Relaxed surfaces of Cu6Ge (R-3m)

Miller indices refer to the conventional cell with roughly a = 4.1 Å, c = 17.8 Å. A slab's termination, or an adsorbate's site, needn't be the most stable one. Unless it was free, the lattice is the bulk crystal's, which may come from another functional.

A (10-17) slab (24 Cu and 4 Ge atoms), relaxed in RPBE:
28
Lattice="4.181 0 0 -2.0905 10.3584 0 0 0 20.5025" pbc="T T F"
Ge -0.053 1.558 6.887
Cu 2.04 0.171 7.073
Cu 2.035 2.951 7.13
Cu -0.055 4.447 7.156
Cu -0.067 7.364 7.236
Cu 2.032 8.947 7.165
Cu 2.027 5.886 7.308
Cu 4.008 0.122 9.144
Cu -0.17 9.03 9.074
Cu -0.179 2.846 9.229
Cu 1.938 7.533 9.177
Cu 1.907 1.485 9.276
Ge 1.943 4.315 9.301
Cu -0.141 5.887 9.271
Cu 2.274 0.014 11.227
Cu 2.232 5.97 11.232
Ge 0.148 7.542 11.202
Cu 0.153 4.324 11.325
Cu 2.27 9.011 11.274
Cu 0.173 1.376 11.358
Cu 2.261 2.827 11.428
Cu 0.063 5.971 13.194
Cu 0.059 2.91 13.338
Cu 2.158 4.493 13.266
Cu 2.146 7.41 13.346
Cu 2.141 1.327 13.429
Cu 0.056 8.906 13.373
Ge -2.038 10.299 13.616

A (10-17) slab with O added as an adsorbate (48 Cu, 8 Ge and 1 O atoms), relaxed in RPBE with the first 28 atoms held:
57
Lattice="8.362 0 0 -2.0905 10.3584 0 0 0 20.5025" pbc="T T F"
Ge -0.053 1.558 5.637
Ge 4.128 1.558 5.637
Cu 2.04 0.171 5.823
Cu 6.221 0.171 5.823
Cu 2.035 2.951 5.88
Cu 6.216 2.951 5.88
Cu -0.055 4.447 5.906
Cu 4.126 4.447 5.906
Cu 2.032 8.947 5.915
Cu 6.213 8.947 5.915
Cu -0.067 7.364 5.986
Cu 4.114 7.364 5.986
Cu 2.027 5.886 6.058
Cu 6.208 5.886 6.058
Cu -0.17 9.03 7.824
Cu 4.011 9.03 7.824
Cu 4.008 0.122 7.894
Cu 8.189 0.122 7.894
Cu 1.938 7.533 7.927
Cu 6.119 7.533 7.927
Cu 1.907 1.485 8.026
Cu 6.088 1.485 8.026
Cu -0.179 2.846 7.979
Cu 4.001 2.846 7.979
Cu -0.141 5.887 8.021
Cu 4.04 5.887 8.021
Ge 1.943 4.315 8.051
Ge 6.124 4.315 8.051
Cu 2.331 9.057 9.943
Cu 6.483 0.095 9.982
Cu 4.439 4.357 10.027
Cu 6.448 5.98 9.961
Ge 4.267 7.447 10.013
Ge 0.173 7.563 9.955
Cu 0.158 10.298 9.975
Cu 0.231 1.436 10.057
Cu 0.089 4.289 10.061
Cu 2.187 5.85 10.064
Cu 6.381 8.968 10.055
Cu 4.287 1.38 10.151
Cu 6.412 2.786 10.221
Cu 2.283 2.949 10.168
Cu 4.01 5.762 12.008
Cu -0.023 6.181 11.962
Cu 2.099 7.542 12.025
Cu 2.137 1.341 12.109
Cu 4.102 3.076 12.073
Cu 6.32 4.516 12.104
Cu 6.047 7.3 12.069
Cu -0.218 8.88 12.146
Cu 4.181 9 12.077
Cu 6.005 1.292 12.221
Cu -0.129 2.628 12.245
Cu 1.832 4.389 12.208
Ge 8.28 0.107 12.301
Ge 1.96 10.151 12.36
O -0.127 4.456 12.914

A (10-17) slab with O added as an adsorbate (48 Cu, 8 Ge and 1 O atoms), relaxed in RPBE with the first 28 atoms held:
57
Lattice="8.362 0 0 -2.0905 10.3584 0 0 0 20.5025" pbc="T T F"
Ge -0.053 1.558 5.637
Ge 4.128 1.558 5.637
Cu 2.04 0.171 5.823
Cu 6.221 0.171 5.823
Cu 2.035 2.951 5.88
Cu 6.216 2.951 5.88
Cu -0.055 4.447 5.906
Cu 4.126 4.447 5.906
Cu 2.032 8.947 5.915
Cu 6.213 8.947 5.915
Cu -0.067 7.364 5.986
Cu 4.114 7.364 5.986
Cu 2.027 5.886 6.058
Cu 6.208 5.886 6.058
Cu -0.17 9.03 7.824
Cu 4.011 9.03 7.824
Cu 4.008 0.122 7.894
Cu 8.189 0.122 7.894
Cu 1.938 7.533 7.927
Cu 6.119 7.533 7.927
Cu 1.907 1.485 8.026
Cu 6.088 1.485 8.026
Cu -0.179 2.846 7.979
Cu 4.001 2.846 7.979
Cu -0.141 5.887 8.021
Cu 4.04 5.887 8.021
Ge 1.943 4.315 8.051
Ge 6.124 4.315 8.051
Ge 0.107 7.556 9.888
Ge 4.303 7.558 9.859
Cu 4.333 1.358 10.04
Cu 2.196 6.059 10.049
Cu 0.146 10.337 10
Cu 4.33 10.344 9.988
Cu 0.135 1.362 10.085
Cu 2.228 2.807 10.141
Cu 6.414 2.851 10.133
Cu 0.147 4.383 10.059
Cu 4.279 4.367 10.127
Cu 6.395 6.03 10.078
Cu 2.224 8.95 10.16
Cu 6.416 8.951 10.174
Cu 4.198 6.154 11.918
Cu 2.228 4.434 11.983
Cu 6.151 4.424 12.026
Cu 4.172 2.793 12.064
Cu 0.006 2.962 12.058
Cu 4.194 8.802 12.095
Cu 2.048 1.359 12.175
Cu 6.293 1.394 12.166
Cu 0.007 5.586 12.203
Ge 4.225 0.075 12.343
Cu 1.932 7.35 12.321
Cu -0.004 9.134 12.305
Ge 8.303 0.051 12.377
Cu 6.427 7.328 12.369
O -0.002 7.302 13.085

A (10-17) slab with CO added as an adsorbate (1 C, 48 Cu, 8 Ge and 1 O atoms), relaxed in RPBE with the first 28 atoms held:
58
Lattice="8.362 0 0 -2.0905 10.3584 0 0 0 20.5025" pbc="T T F"
Ge -0.053 1.558 5.637
Ge 4.128 1.558 5.637
Cu 2.04 0.171 5.823
Cu 6.221 0.171 5.823
Cu 2.035 2.951 5.88
Cu 6.216 2.951 5.88
Cu -0.055 4.447 5.906
Cu 4.126 4.447 5.906
Cu 2.032 8.947 5.915
Cu 6.213 8.947 5.915
Cu -0.067 7.364 5.986
Cu 4.114 7.364 5.986
Cu 2.027 5.886 6.058
Cu 6.208 5.886 6.058
Cu -0.17 9.03 7.824
Cu 4.011 9.03 7.824
Cu 4.008 0.122 7.894
Cu 8.189 0.122 7.894
Cu 1.938 7.533 7.927
Cu 6.119 7.533 7.927
Cu 1.907 1.485 8.026
Cu 6.088 1.485 8.026
Cu -0.179 2.846 7.979
Cu 4.001 2.846 7.979
Cu -0.141 5.887 8.021
Cu 4.04 5.887 8.021
Ge 1.943 4.315 8.051
Ge 6.124 4.315 8.051
Cu 6.336 5.977 9.941
Ge 0.095 7.538 9.923
Ge 4.281 7.564 9.931
Cu 2.242 0.022 9.967
Cu 6.388 0.017 9.961
Cu 2.211 5.991 9.988
Cu 2.214 9.012 9.982
Cu 0.127 1.361 10.06
Cu 4.291 4.265 10.101
Cu 0.116 4.365 10.093
Cu 6.405 9.018 10.074
Cu 4.314 1.439 10.235
Cu 2.202 2.823 10.178
Cu 6.424 2.836 10.201
Cu 4.289 5.987 11.898
Cu 2.184 4.492 11.997
Cu 6.476 4.565 11.994
Cu 0.183 6.037 11.961
Cu 0.123 2.851 12.055
Cu 6.399 7.346 12.104
Cu 2.241 7.492 12.101
Cu 0.066 8.897 12.099
Cu 4.385 8.92 12.109
Cu 2.272 1.316 12.175
Cu 6.36 1.281 12.17
Cu 4.344 3.024 12.28
Ge 2.208 10.201 12.325
Ge 0.14 0.047 12.37
C 4.458 3.25 14.128
O 4.511 3.396 15.27

A (10-17) slab (48 Cu and 8 Ge atoms), relaxed in RPBE with the first 28 atoms held:
56
Lattice="8.362 0 0 -2.0905 10.3584 0 0 0 20.5025" pbc="T T F"
Ge -0.053 1.558 5.637
Ge 4.128 1.558 5.637
Cu 2.04 0.171 5.823
Cu 6.221 0.171 5.823
Cu 2.035 2.951 5.88
Cu 6.216 2.951 5.88
Cu -0.055 4.447 5.906
Cu 4.126 4.447 5.906
Cu 2.032 8.947 5.915
Cu 6.213 8.947 5.915
Cu -0.067 7.364 5.986
Cu 4.114 7.364 5.986
Cu 2.027 5.886 6.058
Cu 6.208 5.886 6.058
Cu -0.17 9.03 7.824
Cu 4.011 9.03 7.824
Cu 4.008 0.122 7.894
Cu 8.189 0.122 7.894
Cu 1.938 7.533 7.927
Cu 6.119 7.533 7.927
Cu 1.907 1.485 8.026
Cu 6.088 1.485 8.026
Cu -0.179 2.846 7.979
Cu 4.001 2.846 7.979
Cu -0.141 5.887 8.021
Cu 4.04 5.887 8.021
Ge 1.943 4.315 8.051
Ge 6.124 4.315 8.051
Ge 0.098 7.561 9.94
Cu 2.225 -0.001 9.983
Cu 6.412 0.038 9.981
Cu 2.166 5.969 9.993
Cu 6.37 5.976 9.955
Ge 4.273 7.52 9.971
Cu 2.24 9.021 10
Cu 0.142 1.385 10.064
Cu 4.296 1.381 10.127
Cu 0.09 4.327 10.1
Cu 4.295 4.342 10.051
Cu 6.382 9.007 10.068
Cu 2.214 2.844 10.16
Cu 6.389 2.822 10.183
Cu 0.017 6.012 11.942
Cu 2.045 4.463 12.027
Cu 6.296 4.513 12.008
Cu 4.136 5.922 11.97
Cu -0.029 2.848 12.09
Cu 4.174 2.975 12.086
Cu 6.228 7.347 12.101
Cu 2.088 7.478 12.09
Cu -0.081 8.91 12.131
Cu 4.212 8.945 12.111
Cu 6.188 1.334 12.2
Cu 2.124 1.351 12.173
Ge 8.344 0.067 12.346
Ge 2.059 10.261 12.358

A (11-20) slab (24 Cu and 4 Ge atoms), relaxed in RPBE with the first 14 atoms held:
28
Lattice="6.461 0 0 -2.7056 6.7173 0 0 0 20.4115" pbc="T T F"
Cu 4.378 0.462 9.16
Cu 0.343 1.439 9.16
Cu 2.713 2.394 9.16
Ge -1.353 3.359 9.16
Cu 1.043 4.323 9.16
Cu 3.412 5.278 9.16
Cu -0.622 6.255 9.16
Ge 0 0 11.251
Cu 2.395 0.965 11.251
Cu 4.765 1.919 11.251
Cu 0.731 2.897 11.251
Cu 3.025 3.821 11.251
Cu -1.01 4.798 11.251
Cu 1.36 5.752 11.251
Ge 0 0 6.915
Cu 2.346 0.97 7.118
Cu 4.777 1.866 7.117
Cu 0.691 2.94 7.11
Cu 3.064 3.777 7.11
Cu -1.021 4.851 7.117
Cu 1.409 5.747 7.118
Cu 4.417 0.418 13.301
Cu 0.331 1.493 13.294
Cu 2.762 2.389 13.294
Cu 0.993 4.329 13.294
Cu 3.424 5.225 13.294
Cu -0.662 6.299 13.301
Ge -1.353 3.359 13.496

A (11-20) slab (24 Cu and 4 Ge atoms), relaxed in RPBE with the first 14 atoms held:
28
Lattice="6.461 0 0 -2.7056 6.7173 0 0 0 20.4115" pbc="T T F"
Ge 0 0 5.665
Cu 2.346 0.97 5.868
Cu 4.777 1.866 5.867
Cu 0.691 2.94 5.86
Cu 3.064 3.777 5.86
Cu -1.021 4.851 5.867
Cu 1.409 5.747 5.868
Cu 4.378 0.462 7.91
Cu 0.343 1.439 7.91
Cu 2.713 2.394 7.91
Ge -1.353 3.359 7.91
Cu 1.043 4.323 7.91
Cu 3.412 5.278 7.91
Cu -0.622 6.255 7.91
Cu 0.739 2.9 9.94
Cu 3.016 3.817 9.94
Cu 2.424 0.988 9.973
Cu 4.796 1.993 10.033
Cu -1.04 4.725 10.033
Cu 1.331 5.729 9.973
Ge 0 0 10.06
Cu 4.429 0.407 12.007
Cu 0.353 1.553 12.032
Cu 2.784 2.406 12.022
Cu 0.972 4.311 12.022
Cu 3.403 5.164 12.032
Cu -0.674 6.31 12.007
Ge -1.353 3.359 12.316

A (11-20) slab with O added as an adsorbate (24 Cu, 4 Ge and 1 O atoms), relaxed in RPBE with the first 14 atoms held:
29
Lattice="6.461 0 0 -2.7056 6.7173 0 0 0 20.4115" pbc="T T F"
Ge 0 0 5.665
Cu 2.346 0.97 5.868
Cu 4.777 1.866 5.867
Cu 0.691 2.94 5.86
Cu 3.064 3.777 5.86
Cu -1.021 4.851 5.867
Cu 1.409 5.747 5.868
Cu 4.378 0.462 7.91
Cu 0.343 1.439 7.91
Cu 2.713 2.394 7.91
Ge -1.353 3.359 7.91
Cu 1.043 4.323 7.91
Cu 3.412 5.278 7.91
Cu -0.622 6.255 7.91
Cu 2.099 1.06 9.939
Cu 0.438 3.041 9.941
Ge 6.19 0.005 10.028
Cu 4.521 1.965 10.017
Cu 2.76 3.894 9.97
Cu 1.04 5.809 9.971
Cu -1.333 4.805 10.115
Cu 0.447 1.548 11.952
Cu 2.804 2.341 11.991
Cu -0.61 6.374 12.009
Cu 4.526 0.496 12.142
Cu 0.937 4.234 12.127
Cu 3.529 5.055 12.223
Ge 5.133 3.215 12.275
O 1.902 5.567 13.116

A (11-20) slab with O added as an adsorbate (24 Cu, 4 Ge and 1 O atoms), relaxed in RPBE with the first 14 atoms held:
29
Lattice="6.461 0 0 -2.7056 6.7173 0 0 0 20.4115" pbc="T T F"
Ge 0 0 5.665
Cu 2.346 0.97 5.868
Cu 4.777 1.866 5.867
Cu 0.691 2.94 5.86
Cu 3.064 3.777 5.86
Cu -1.021 4.851 5.867
Cu 1.409 5.747 5.868
Cu 4.378 0.462 7.91
Cu 0.343 1.439 7.91
Cu 2.713 2.394 7.91
Ge -1.353 3.359 7.91
Cu 1.043 4.323 7.91
Cu 3.412 5.278 7.91
Cu -0.622 6.255 7.91
Cu 1.081 2.881 9.94
Cu 2.677 0.894 9.962
Cu 5.1 1.852 9.961
Cu 3.405 3.779 9.97
Cu -0.682 4.686 10.013
Cu 1.653 5.661 9.973
Ge -2.411 6.568 10.145
Cu 0.384 1.54 11.972
Cu 2.668 2.428 11.999
Cu 4.488 0.695 12.126
Cu -0.577 6.332 12.087
Ge 4.941 3.26 12.205
Cu 0.76 4.085 12.16
Cu 3.148 5.113 12.215
O 1.292 5.769 12.975

A (11-20) slab (24 Cu and 4 Ge atoms), relaxed in RPBE with the first 14 atoms held:
28
Lattice="6.461 0 0 -2.7056 6.7173 0 0 0 20.4115" pbc="T T F"
Ge 0 0 5.665
Cu 2.346 0.97 5.868
Cu 4.777 1.866 5.867
Cu 0.691 2.94 5.86
Cu 3.064 3.777 5.86
Cu -1.021 4.851 5.867
Cu 1.409 5.747 5.868
Cu 4.378 0.462 7.91
Cu 0.343 1.439 7.91
Cu 2.713 2.394 7.91
Ge -1.353 3.359 7.91
Cu 1.043 4.323 7.91
Cu 3.412 5.278 7.91
Cu -0.622 6.255 7.91
Cu 0.422 2.986 9.927
Cu 2.107 1.073 9.974
Cu 4.498 2.04 10.016
Cu 2.717 3.886 9.951
Cu -1.334 4.793 10.041
Cu 1.027 5.815 9.979
Ge 6.181 0.033 10.06
Cu 4.362 0.435 12.017
Cu 0.291 1.565 12.01
Cu 2.7 2.422 12.031
Cu 0.884 4.324 12.02
Cu -0.744 6.333 12.009
Cu 3.316 5.167 12.051
Ge 5.023 3.353 12.286

A (11-20) slab with CO added as an adsorbate (1 C, 24 Cu, 4 Ge and 1 O atoms), relaxed in RPBE with the first 14 atoms held:
30
Lattice="6.461 0 0 -2.7056 6.7173 0 0 0 20.4115" pbc="T T F"
Ge 0 0 5.665
Cu 2.346 0.97 5.868
Cu 4.777 1.866 5.867
Cu 0.691 2.94 5.86
Cu 3.064 3.777 5.86
Cu -1.021 4.851 5.867
Cu 1.409 5.747 5.868
Cu 4.378 0.462 7.91
Cu 0.343 1.439 7.91
Cu 2.713 2.394 7.91
Ge -1.353 3.359 7.91
Cu 1.043 4.323 7.91
Cu 3.412 5.278 7.91
Cu -0.622 6.255 7.91
Cu 1.004 2.825 9.901
Cu 3.292 3.743 9.901
Cu 2.699 0.928 9.989
Cu -0.746 4.647 9.986
Cu 1.636 5.72 10.023
Cu 5.063 1.873 10.144
Ge -2.437 6.664 10.071
Cu 0.674 1.529 12.005
Cu 3.094 2.382 12.007
Cu 1.251 4.201 11.991
Cu 3.652 5.055 11.987
Cu -0.457 6.187 11.956
Cu 4.665 0.274 12.22
Ge -1.049 3.361 12.308
C 4.762 0.288 14.085
O 4.787 0.246 15.236

A (11-20) slab with CO added as an adsorbate (1 C, 24 Cu, 4 Ge and 1 O atoms), relaxed in RPBE with the first 14 atoms held:
30
Lattice="6.461 0 0 -2.7056 6.7173 0 0 0 20.4115" pbc="T T F"
Ge 0 0 5.665
Cu 2.346 0.97 5.868
Cu 4.777 1.866 5.867
Cu 0.691 2.94 5.86
Cu 3.064 3.777 5.86
Cu -1.021 4.851 5.867
Cu 1.409 5.747 5.868
Cu 4.378 0.462 7.91
Cu 0.343 1.439 7.91
Cu 2.713 2.394 7.91
Ge -1.353 3.359 7.91
Cu 1.043 4.323 7.91
Cu 3.412 5.278 7.91
Cu -0.622 6.255 7.91
Cu 2.799 3.867 9.884
Ge 6.286 0.095 10.047
Cu 2.238 0.998 9.989
Cu 4.578 2.07 10.046
Cu 0.532 2.892 9.999
Cu 1.154 5.777 9.972
Cu -1.235 4.808 10.081
Cu 4.225 0.467 11.973
Cu 2.627 2.544 11.976
Cu 0.752 4.387 12.025
Cu 3.176 5.179 11.965
Cu -0.894 6.37 12.145
Cu 0.186 1.619 12.215
Ge 4.937 3.412 12.357
C 1.012 0.617 13.72
O 1.08 0.577 14.884

A (10-17) slab with C added as an adsorbate (1 C, 48 Cu and 8 Ge atoms), relaxed in RPBE with the first 28 atoms held:
57
Lattice="8.362 0 0 -2.0905 10.3584 0 0 0 20.5025" pbc="T T F"
Ge -0.053 1.558 5.637
Ge 4.128 1.558 5.637
Cu 2.04 0.171 5.823
Cu 6.221 0.171 5.823
Cu 2.035 2.951 5.88
Cu 6.216 2.951 5.88
Cu -0.055 4.447 5.906
Cu 4.126 4.447 5.906
Cu 2.032 8.947 5.915
Cu 6.213 8.947 5.915
Cu -0.067 7.364 5.986
Cu 4.114 7.364 5.986
Cu 2.027 5.886 6.058
Cu 6.208 5.886 6.058
Cu -0.17 9.03 7.824
Cu 4.011 9.03 7.824
Cu 4.008 0.122 7.894
Cu 8.189 0.122 7.894
Cu 1.938 7.533 7.927
Cu 6.119 7.533 7.927
Cu 1.907 1.485 8.026
Cu 6.088 1.485 8.026
Cu -0.179 2.846 7.979
Cu 4.001 2.846 7.979
Cu -0.141 5.887 8.021
Cu 4.04 5.887 8.021
Ge 1.943 4.315 8.051
Ge 6.124 4.315 8.051
Ge 0.166 7.6 9.895
Cu 6.473 0.075 9.982
Cu 4.394 4.359 10.022
Cu 2.195 5.905 10.028
Cu 6.439 6.005 9.973
Cu 2.326 9.034 9.966
Cu 6.397 8.982 10.038
Cu 0.175 10.324 9.963
Cu 0.217 1.399 10.057
Ge 4.291 7.443 10.062
Cu 4.309 1.373 10.173
Cu 6.402 2.774 10.197
Cu 2.287 2.885 10.152
Cu 0.091 4.28 10.168
Cu 4.085 5.758 12.031
Cu -0.017 6.285 11.997
Cu 2.166 1.312 12.122
Cu 4.148 3.07 12.084
Cu 6.373 4.49 12.08
Cu 6.084 7.379 12.101
Cu 2.151 7.517 12.058
Cu -0.126 8.877 12.128
Cu 4.187 9.013 12.103
Cu 6.072 1.299 12.227
Cu 1.9 4.422 12.153
Ge 8.329 0.018 12.349
Cu -0.074 2.534 12.283
C -0.047 4.412 12.261
Ge 2.01 10.184 12.383

A (10-17) slab with C added as an adsorbate (1 C, 48 Cu and 8 Ge atoms), relaxed in RPBE with the first 28 atoms held:
57
Lattice="8.362 0 0 -2.0905 10.3584 0 0 0 20.5025" pbc="T T F"
Ge -0.053 1.558 5.637
Ge 4.128 1.558 5.637
Cu 2.04 0.171 5.823
Cu 6.221 0.171 5.823
Cu 2.035 2.951 5.88
Cu 6.216 2.951 5.88
Cu -0.055 4.447 5.906
Cu 4.126 4.447 5.906
Cu 2.032 8.947 5.915
Cu 6.213 8.947 5.915
Cu -0.067 7.364 5.986
Cu 4.114 7.364 5.986
Cu 2.027 5.886 6.058
Cu 6.208 5.886 6.058
Cu -0.17 9.03 7.824
Cu 4.011 9.03 7.824
Cu 4.008 0.122 7.894
Cu 8.189 0.122 7.894
Cu 1.938 7.533 7.927
Cu 6.119 7.533 7.927
Cu 1.907 1.485 8.026
Cu 6.088 1.485 8.026
Cu -0.179 2.846 7.979
Cu 4.001 2.846 7.979
Cu -0.141 5.887 8.021
Cu 4.04 5.887 8.021
Ge 1.943 4.315 8.051
Ge 6.124 4.315 8.051
Cu 6.423 6.001 9.95
Ge 0.169 7.587 9.913
Cu 6.478 0.075 10.002
Cu 0.221 1.398 10.039
Cu 4.378 4.326 10.007
Cu 2.193 5.948 9.984
Ge 4.284 7.496 9.975
Cu 2.309 9.039 9.993
Cu 0.15 10.317 9.989
Cu 0.1 4.328 10.11
Cu 6.391 8.957 10.114
Cu 4.304 1.373 10.23
Cu 6.451 2.788 10.168
Cu 2.242 2.901 10.164
Cu -0.002 6.052 11.919
Cu 6.344 4.514 11.989
Cu 4.131 5.829 11.964
Cu -0.013 2.818 12.083
Cu 1.969 4.531 12.057
Cu 6.18 7.238 12.143
Cu 2.12 7.389 12.093
Cu -0.199 8.826 12.145
Cu 4.305 8.916 12.078
Cu 2.194 1.344 12.192
Cu 4.145 3.239 12.211
Ge -0.019 0.181 12.318
Cu 6.139 1.37 12.276
C 4.168 1.345 12.354
Ge 2.043 9.792 12.684

A (11-20) slab with C added as an adsorbate (1 C, 24 Cu and 4 Ge atoms), relaxed in RPBE with the first 14 atoms held:
29
Lattice="6.461 0 0 -2.7056 6.7173 0 0 0 20.4115" pbc="T T F"
Ge 0 0 5.665
Cu 2.346 0.97 5.868
Cu 4.777 1.866 5.867
Cu 0.691 2.94 5.86
Cu 3.064 3.777 5.86
Cu -1.021 4.851 5.867
Cu 1.409 5.747 5.868
Cu 4.378 0.462 7.91
Cu 0.343 1.439 7.91
Cu 2.713 2.394 7.91
Ge -1.353 3.359 7.91
Cu 1.043 4.323 7.91
Cu 3.412 5.278 7.91
Cu -0.622 6.255 7.91
Cu 1.06 2.836 9.947
Cu 2.724 0.936 9.975
Cu 5.119 1.893 9.966
Cu 3.366 3.755 9.956
Cu -0.742 4.642 10.018
Ge -2.4 6.627 10.025
Cu 1.606 5.647 10.092
Cu 0.418 1.426 11.999
Cu 2.669 2.454 12.046
Cu 3.307 5.243 12.139
Cu -0.504 6.236 12.057
Cu 4.472 0.818 12.201
Cu 0.762 3.96 12.232
C 1.41 5.711 12.184
Ge 4.951 3.271 12.274

A (11-20) slab with C added as an adsorbate (1 C, 24 Cu and 4 Ge atoms), relaxed in RPBE with the first 14 atoms held:
29
Lattice="6.461 0 0 -2.7056 6.7173 0 0 0 20.4115" pbc="T T F"
Ge 0 0 5.665
Cu 2.346 0.97 5.868
Cu 4.777 1.866 5.867
Cu 0.691 2.94 5.86
Cu 3.064 3.777 5.86
Cu -1.021 4.851 5.867
Cu 1.409 5.747 5.868
Cu 4.378 0.462 7.91
Cu 0.343 1.439 7.91
Cu 2.713 2.394 7.91
Ge -1.353 3.359 7.91
Cu 1.043 4.323 7.91
Cu 3.412 5.278 7.91
Cu -0.622 6.255 7.91
Ge 0 0 9.984
Cu 2.447 0.959 9.964
Cu 4.754 2.014 10.032
Cu 0.757 2.825 9.968
Cu 2.999 3.893 9.968
Cu -0.999 4.704 10.032
Cu 1.309 5.758 9.964
Cu 2.84 2.389 11.988
Cu 0.916 4.328 11.988
C 0 0 12.069
Cu 4.502 0.349 12.073
Cu -0.746 6.368 12.073
Ge -1.353 3.359 12.307
Cu 0.466 1.815 12.401
Cu 3.29 4.902 12.401

A (10-17) slab with H added as an adsorbate (48 Cu, 8 Ge and 1 H atoms), relaxed in RPBE with the first 28 atoms held:
57
Lattice="8.362 0 0 -2.0905 10.3584 0 0 0 20.5025" pbc="T T F"
Ge -0.053 1.558 5.637
Ge 4.128 1.558 5.637
Cu 2.04 0.171 5.823
Cu 6.221 0.171 5.823
Cu 2.035 2.951 5.88
Cu 6.216 2.951 5.88
Cu -0.055 4.447 5.906
Cu 4.126 4.447 5.906
Cu 2.032 8.947 5.915
Cu 6.213 8.947 5.915
Cu -0.067 7.364 5.986
Cu 4.114 7.364 5.986
Cu 2.027 5.886 6.058
Cu 6.208 5.886 6.058
Cu -0.17 9.03 7.824
Cu 4.011 9.03 7.824
Cu 4.008 0.122 7.894
Cu 8.189 0.122 7.894
Cu 1.938 7.533 7.927
Cu 6.119 7.533 7.927
Cu 1.907 1.485 8.026
Cu 6.088 1.485 8.026
Cu -0.179 2.846 7.979
Cu 4.001 2.846 7.979
Cu -0.141 5.887 8.021
Cu 4.04 5.887 8.021
Ge 1.943 4.315 8.051
Ge 6.124 4.315 8.051
Cu 2.142 5.992 9.909
Cu 2.216 0.009 9.965
Cu 6.366 0.019 9.97
Cu 6.319 5.962 10.017
Ge 0.054 7.525 9.969
Ge 4.273 7.518 9.969
Cu 6.377 9.033 9.981
Cu 0.113 1.374 10.111
Cu 4.279 1.377 10.061
Cu 6.38 2.826 10.142
Cu 0.102 4.345 10.061
Cu 4.264 4.348 10.092
Cu 2.197 8.949 10.146
Cu 2.197 2.863 10.21
Cu 6.331 4.411 12.021
Cu -0.011 5.945 11.957
Cu 4.316 5.964 12.038
Cu 4.229 2.856 12.072
Cu 0.107 2.958 12.078
Cu 2.182 4.56 12.056
Cu 6.348 7.52 12.068
Cu 0.154 8.929 12.105
Cu 4.194 8.962 12.099
Cu 2.113 1.315 12.183
Cu 6.405 1.376 12.177
Cu 2.151 7.301 12.188
Ge -2.019 10.272 12.346
Ge 4.262 0.087 12.374
H 2.85 5.923 12.978

A (10-17) slab with H added as an adsorbate (48 Cu, 8 Ge and 1 H atoms), relaxed in RPBE with the first 28 atoms held:
57
Lattice="8.362 0 0 -2.0905 10.3584 0 0 0 20.5025" pbc="T T F"
Ge -0.053 1.558 5.637
Ge 4.128 1.558 5.637
Cu 2.04 0.171 5.823
Cu 6.221 0.171 5.823
Cu 2.035 2.951 5.88
Cu 6.216 2.951 5.88
Cu -0.055 4.447 5.906
Cu 4.126 4.447 5.906
Cu 2.032 8.947 5.915
Cu 6.213 8.947 5.915
Cu -0.067 7.364 5.986
Cu 4.114 7.364 5.986
Cu 2.027 5.886 6.058
Cu 6.208 5.886 6.058
Cu -0.17 9.03 7.824
Cu 4.011 9.03 7.824
Cu 4.008 0.122 7.894
Cu 8.189 0.122 7.894
Cu 1.938 7.533 7.927
Cu 6.119 7.533 7.927
Cu 1.907 1.485 8.026
Cu 6.088 1.485 8.026
Cu -0.179 2.846 7.979
Cu 4.001 2.846 7.979
Cu -0.141 5.887 8.021
Cu 4.04 5.887 8.021
Ge 1.943 4.315 8.051
Ge 6.124 4.315 8.051
Ge 0.107 7.588 9.891
Cu 6.417 0.079 9.983
Cu 0.169 1.382 10.034
Cu 4.312 4.337 10.024
Cu 2.125 5.945 10.008
Cu 6.373 6.012 9.952
Cu 2.285 9.027 9.968
Cu 0.124 10.287 10.025
Cu 4.249 1.389 10.137
Ge 4.263 7.46 10.06
Cu 6.341 8.972 10.095
Cu 6.386 2.787 10.162
Cu 2.189 2.881 10.151
Cu 0.03 4.364 10.16
Cu 6.232 4.471 11.977
Cu 4.028 5.804 12.01
Cu -0.071 6.09 11.994
Cu 2.08 7.506 12.036
Cu -0.126 2.798 12.091
Cu 4.055 3.025 12.09
Cu 1.891 4.451 12.054
Cu 4.152 9.02 12.105
Cu 2.055 1.349 12.151
Cu 6.035 1.363 12.211
Cu 6.076 7.303 12.173
Cu -0.216 8.857 12.249
Ge 8.245 0.144 12.315
Ge 1.947 10.222 12.334
H -0.771 7.359 13.014

A (11-20) slab with H added as an adsorbate (24 Cu, 4 Ge and 1 H atoms), relaxed in RPBE with the first 14 atoms held:
29
Lattice="6.461 0 0 -2.7056 6.7173 0 0 0 20.4115" pbc="T T F"
Ge 0 0 5.665
Cu 2.346 0.97 5.868
Cu 4.777 1.866 5.867
Cu 0.691 2.94 5.86
Cu 3.064 3.777 5.86
Cu -1.021 4.851 5.867
Cu 1.409 5.747 5.868
Cu 4.378 0.462 7.91
Cu 0.343 1.439 7.91
Cu 2.713 2.394 7.91
Ge -1.353 3.359 7.91
Cu 1.043 4.323 7.91
Cu 3.412 5.278 7.91
Cu -0.622 6.255 7.91
Cu 0.445 3.024 9.948
Cu 2.751 3.883 9.943
Cu 1.009 5.807 9.943
Cu 2.098 1.068 9.951
Cu 4.52 1.98 10.071
Cu -1.337 4.776 10.088
Ge 3.47 6.713 10.061
Cu 0.267 1.59 11.986
Cu 2.705 2.372 12.003
Cu -0.798 6.367 11.987
Cu 4.352 0.362 12.082
Cu 0.875 4.346 12.079
Cu 3.319 5.118 12.13
Ge 5.017 3.334 12.343
H 1.866 5.561 12.944

A (11-20) slab with H added as an adsorbate (24 Cu, 4 Ge and 1 H atoms), relaxed in RPBE with the first 14 atoms held:
29
Lattice="6.461 0 0 -2.7056 6.7173 0 0 0 20.4115" pbc="T T F"
Ge 0 0 5.665
Cu 2.346 0.97 5.868
Cu 4.777 1.866 5.867
Cu 0.691 2.94 5.86
Cu 3.064 3.777 5.86
Cu -1.021 4.851 5.867
Cu 1.409 5.747 5.868
Cu 4.378 0.462 7.91
Cu 0.343 1.439 7.91
Cu 2.713 2.394 7.91
Ge -1.353 3.359 7.91
Cu 1.043 4.323 7.91
Cu 3.412 5.278 7.91
Cu -0.622 6.255 7.91
Ge 6.138 0.051 9.933
Cu 2.046 1.066 9.997
Cu 4.431 2.025 10.037
Cu 0.363 2.956 9.976
Cu 2.675 3.926 9.994
Cu -1.368 4.823 10.039
Cu 1.009 5.854 10.021
Cu 2.665 2.416 12.034
Cu 0.879 4.282 12.029
Cu -0.702 6.304 12.029
Cu 4.349 0.471 12.136
Cu 0.246 1.491 12.105
Cu 3.312 5.275 12.107
Ge 4.979 3.395 12.249
H 5.856 0.122 12.928
